Relaxed structures: Fm-3m ZrO2(110) on I-43d Bi4Si3O12(110)

4 cells of ZrO2(110) on 1 of Bi4Si3O12(110), with [1-11] along [1-1-1]; the film is strained by +0.8% and +0.8% in the plane and −0.4% along its normal. The learned potential PET-MAD placed the film on the substrate, for up to three pairs of terminations. DFT then relaxed up to 6 Å on each side of the interface, with the rest of the substrate held and the rest of the film rigid, and the same atoms of each slab alone.

The interface (20 Bi, 148 O, 15 Si and 44 Zr atoms), relaxed in r2SCAN+rVV10:
227
Lattice="8.8671 0 0 -2.9557 8.3599 0 0 0 51.2" pbc="T T F"
O -1.236 4.658 6.647
Bi 5.412 4.82 7.363
O 4.098 3.221 7.607
O -0.188 2.297 7.79
Si -0.736 3.811 7.922
Bi 0.673 7.048 8.264
O 4.181 0.701 8.515
O 6.651 3.698 8.687
O 4.493 8.1 8.762
Si 3.809 2.229 8.862
O 0.283 4.697 8.869
Bi 0.358 1.004 9.31
O 2.231 2.367 9.299
O 2.39 6.398 9.291
O 4.858 5.55 9.443
Si 3.929 6.907 9.666
O -0.508 7.369 9.982
O 4.603 2.641 10.248
Bi 1.614 4.24 10.549
Bi 6.086 4.132 10.834
O 0.068 2.558 11.048
O 3.819 7.352 11.23
Si -0.735 6.8 11.501
O 0.095 5.418 11.739
O 6.554 6.495 11.706
Bi 4.887 0.674 11.767
O 6.561 2.07 12.038
O 4.516 4.595 12.291
Si -0.73 2.074 12.428
O -0.198 7.901 12.58
O -0.198 0.612 12.845
O 3.863 2.047 13.125
O 2.121 4.018 13.095
Bi 4.912 6.947 13.055
Si 3.695 3.657 13.323
O 2.758 8.207 13.64
O -0.571 3.067 13.713
Bi 1.957 0.736 14.228
Bi 0.479 4.916 14.228
O -2.049 7.246 14.743
O 4.236 4.027 14.817
Si 2.217 7.837 15.133
O 2.385 6.227 15.331
Bi 6.39 2.767 15.401
O 0.643 8.198 15.362
O -1.676 4.792 15.612
O 1.28 3.721 15.876
Si -2.217 6.27 16.038
O 6.037 0.357 16.2
O 5.076 6.287 16.465
O 1.604 1.249 16.715
O 8.032 2.234 16.745
Bi 3.434 4.857 16.675
Si 0.739 2.612 16.943
O 5.34 3.246 17.26
O -1.352 6.754 17.334
Bi 2.997 0 17.848
Bi 7.431 0 17.848
O 0.907 3.246 18.436
O 3.081 6.754 18.363
Si 5.172 2.612 18.753
O 6.037 1.249 18.982
O 3.599 2.234 18.951
Bi -0.999 4.857 19.021
O 0.643 6.287 19.232
O 1.565 0.36 19.466
Si 2.206 6.281 19.671
O 5.733 3.703 19.819
O 2.768 4.794 20.074
Bi 1.966 2.764 20.287
O -2.09 6.208 20.305
O 5.083 8.17 20.435
Si -2.197 7.809 20.552
O -0.087 4.228 20.913
O 2.363 7.237 20.984
Bi 4.838 4.907 21.435
Bi 6.354 0.744 21.476
O 3.899 3.021 21.985
O -1.535 8.117 22.023
O -0.452 2.053 22.284
Si -0.688 3.655 22.294
O 6.557 3.906 22.534
O 4.26 0.653 23.093
Bi 0.646 6.978 23.055
O 3.981 8.084 23.249
Si 3.723 2.183 23.386
O -0.136 4.458 23.612
Bi 0.606 0.743 23.742
O 2.144 2.139 23.711
O 4.854 5.697 23.735
Si 3.9 6.866 24.322
O -0.978 7.272 24.529
O 4.586 2.867 24.59
Bi 6.743 4.699 24.634
O 2.353 6.258 24.552
O 4.534 7.569 25.667
O 6.989 3.075 26.219
O 2.329 3.177 26.49
O -0.306 5.199 26.503
Zr 1.801 5.253 26.497
O 0.791 0.739 26.592
Zr 7.392 1.028 26.636
Zr 4.407 3.024 26.626
O 3.988 5.122 26.572
Zr -0.974 7.257 26.587
O 1.019 7.363 26.562
O 5.39 1.16 26.753
O 6.622 6.164 27.859
Zr 1.562 1.989 28.1
Zr -1.242 4.135 28.183
O -0.706 2.021 28.267
O 5.431 3.906 28.296
O 2.337 6.122 28.271
Zr 4.593 6.13 28.258
O 3.954 8.142 28.285
Zr 1.668 8.32 28.281
O 3.672 1.974 28.353
O 0.884 3.968 28.418
O -0.533 8.203 28.378
O -0.534 5.387 29.923
O 5.493 1.135 30.034
O 1.002 1.164 30.048
O 4.007 5.295 30.026
Zr 7.631 1.035 30.122
Zr 4.645 3.091 30.108
O 7.018 3.209 30.121
Zr 1.665 5.15 30.084
O 1.073 7.367 30.136
O 5.526 7.361 30.104
O 2.562 3.268 30.232
Zr -1.251 7.351 30.165
O -0.521 2.042 31.878
Zr 1.694 2.041 31.878
O 3.909 2.037 31.878
Zr -1.262 4.131 31.878
O 0.953 4.127 31.878
O 5.391 4.132 31.878
O -2.002 6.217 31.878
O 2.435 6.222 31.878
Zr 4.649 6.22 31.878
O -0.521 8.312 31.878
Zr 1.694 8.31 31.878
O 3.909 8.307 31.878
O 0.953 0.992 33.666
O 5.391 0.997 33.666
Zr 7.605 0.996 33.667
O 2.435 3.087 33.666
Zr 4.649 3.086 33.667
O 6.865 3.082 33.666
O -0.521 5.177 33.666
Zr 1.693 5.176 33.667
O 3.909 5.172 33.666
Zr -1.262 7.266 33.667
O 0.953 7.262 33.666
O 5.39 7.267 33.666
O -0.521 2.042 35.455
Zr 1.694 2.041 35.456
O 3.909 2.037 35.455
Zr -1.262 4.131 35.456
O 0.953 4.127 35.455
O 5.391 4.132 35.455
O -2.002 6.217 35.455
O 2.435 6.222 35.455
Zr 4.649 6.22 35.456
O -0.521 8.312 35.455
Zr 1.694 8.31 35.456
O 3.909 8.307 35.455
O 0.953 0.992 37.244
O 5.391 0.997 37.244
Zr 7.605 0.996 37.244
O 2.435 3.087 37.244
Zr 4.649 3.086 37.244
O 6.865 3.082 37.244
O -0.521 5.177 37.244
Zr 1.693 5.176 37.244
O 3.909 5.172 37.244
Zr -1.262 7.266 37.244
O 0.953 7.262 37.244
O 5.39 7.267 37.244
O -0.521 2.042 39.033
Zr 1.694 2.041 39.033
O 3.909 2.037 39.033
Zr -1.262 4.131 39.033
O 0.953 4.127 39.033
O 5.391 4.132 39.033
O -2.002 6.217 39.033
O 2.435 6.222 39.033
Zr 4.649 6.22 39.033
O -0.521 8.312 39.033
Zr 1.694 8.31 39.033
O 3.909 8.307 39.033
Zr 7.626 1.021 40.713
Zr 4.67 3.111 40.713
Zr 1.714 5.201 40.713
Zr -1.241 7.291 40.713
O 5.573 1.254 40.76
O 2.617 3.344 40.76
O -0.338 5.434 40.76
O 5.573 7.524 40.76
O 1.126 1.238 40.884
O 7.038 3.328 40.884
O 4.082 5.418 40.884
O 1.126 7.508 40.884
O 3.663 1.686 42.708
O 8.114 1.717 42.659
O 0.707 3.776 42.708
O 5.158 3.807 42.659
O 2.202 5.897 42.659
O 6.619 5.866 42.708
O -0.753 7.987 42.659
O 3.663 7.956 42.708
Zr 1.519 1.789 42.932
Zr 7.431 3.879 42.932
Zr 4.475 5.969 42.932
Zr 1.519 8.059 42.932
Zr 7.403 0.707 44.226
Zr 4.447 2.797 44.226
Zr 1.492 4.888 44.226
Zr -1.464 6.977 44.226
O 0.775 0.744 44.502
O 5.286 0.846 44.547
O 6.686 2.834 44.502
O 2.331 2.936 44.547
O 3.73 4.924 44.502
O -0.625 5.026 44.547
O 0.775 7.014 44.502
O 5.286 7.116 44.547

The strained slab of Fm-3m ZrO2(110) alone (88 O and 44 Zr atoms), relaxed in r2SCAN+rVV10:
132
Lattice="8.8671 0 0 -2.9557 8.3599 0 0 0 32" pbc="T T F"
O 1.075 1.148 6.927
O 6.986 3.24 6.927
O 4.032 5.328 6.927
O 1.073 7.419 6.928
O 5.58 1.248 6.974
O 2.622 3.339 6.974
O -0.331 5.428 6.975
O 5.577 7.52 6.975
Zr 7.808 1.267 7.241
Zr 4.854 3.359 7.24
Zr 1.898 5.447 7.24
Zr -1.058 7.539 7.241
Zr 4.827 0.185 8.536
Zr 1.871 2.275 8.536
Zr -1.084 4.365 8.536
Zr 4.827 6.455 8.536
O 7.076 0.231 8.792
O 2.663 0.261 8.784
O 4.12 2.321 8.791
O -0.293 2.351 8.782
O 1.165 4.411 8.792
O 5.619 4.441 8.783
O -1.791 6.501 8.791
O 2.663 6.53 8.782
O 5.233 0.761 10.575
O 2.279 2.851 10.575
O -0.678 4.941 10.575
O 5.234 7.031 10.575
O 0.787 0.744 10.697
Zr 7.599 0.973 10.727
O 6.699 2.834 10.697
Zr 4.643 3.063 10.727
O 3.743 4.924 10.697
Zr 1.687 5.153 10.727
O 0.787 7.014 10.697
Zr -1.268 7.243 10.727
O -0.509 2.045 12.421
Zr 1.705 2.043 12.421
O 3.921 2.04 12.421
Zr -1.25 4.133 12.421
O 0.965 4.13 12.421
O 5.402 4.135 12.421
O -1.991 6.22 12.421
O 2.446 6.225 12.421
Zr 4.661 6.223 12.421
O -0.509 8.315 12.421
Zr 1.705 8.313 12.421
O 3.921 8.31 12.421
O 0.965 0.995 14.21
O 5.402 1 14.21
Zr 7.617 0.999 14.21
O 2.446 3.09 14.21
Zr 4.661 3.088 14.21
O 6.876 3.085 14.21
O -0.509 5.18 14.21
Zr 1.705 5.178 14.21
O 3.921 5.175 14.21
Zr -1.25 7.268 14.21
O 0.965 7.265 14.21
O 5.402 7.27 14.21
O -0.509 2.045 15.998
Zr 1.705 2.043 15.999
O 3.921 2.04 15.998
Zr -1.25 4.133 15.999
O 0.965 4.13 15.998
O 5.402 4.135 15.998
O -1.991 6.22 15.998
O 2.446 6.225 15.998
Zr 4.661 6.223 15.999
O -0.509 8.315 15.998
Zr 1.705 8.313 15.999
O 3.921 8.31 15.998
O 0.965 0.995 17.787
O 5.402 1 17.787
Zr 7.617 0.999 17.788
O 2.446 3.09 17.787
Zr 4.661 3.088 17.788
O 6.876 3.085 17.787
O -0.509 5.18 17.787
Zr 1.705 5.178 17.788
O 3.921 5.175 17.787
Zr -1.25 7.268 17.788
O 0.965 7.265 17.787
O 5.402 7.27 17.787
O -0.509 2.045 19.576
Zr 1.705 2.043 19.576
O 3.921 2.04 19.576
Zr -1.25 4.133 19.576
O 0.965 4.13 19.576
O 5.402 4.135 19.576
O -1.991 6.22 19.576
O 2.446 6.225 19.576
Zr 4.661 6.223 19.576
O -0.509 8.315 19.576
Zr 1.705 8.313 19.576
O 3.921 8.31 19.576
Zr 7.637 1.024 21.256
O 5.585 1.257 21.303
Zr 4.682 3.114 21.256
O 2.629 3.347 21.303
Zr 1.726 5.204 21.256
O -0.327 5.437 21.303
Zr -1.23 7.294 21.256
O 5.585 7.527 21.303
O 1.138 1.241 21.428
O 7.049 3.331 21.428
O 4.094 5.421 21.428
O 1.138 7.511 21.428
O 8.125 1.72 23.202
O 5.17 3.81 23.202
O 2.214 5.9 23.202
O -0.742 7.99 23.202
O 3.675 1.689 23.251
O 0.719 3.779 23.251
O 6.63 5.869 23.251
O 3.675 7.958 23.251
Zr 1.531 1.792 23.476
Zr 7.442 3.882 23.476
Zr 4.487 5.972 23.476
Zr 1.531 8.062 23.476
Zr 7.415 0.71 24.769
Zr 4.459 2.8 24.769
Zr 1.503 4.89 24.769
Zr -1.453 6.98 24.769
O 0.786 0.747 25.045
O 6.698 2.837 25.045
O 3.742 4.926 25.045
O 0.786 7.016 25.045
O 5.298 0.849 25.09
O 2.342 2.939 25.09
O -0.613 5.029 25.09
O 5.298 7.119 25.09
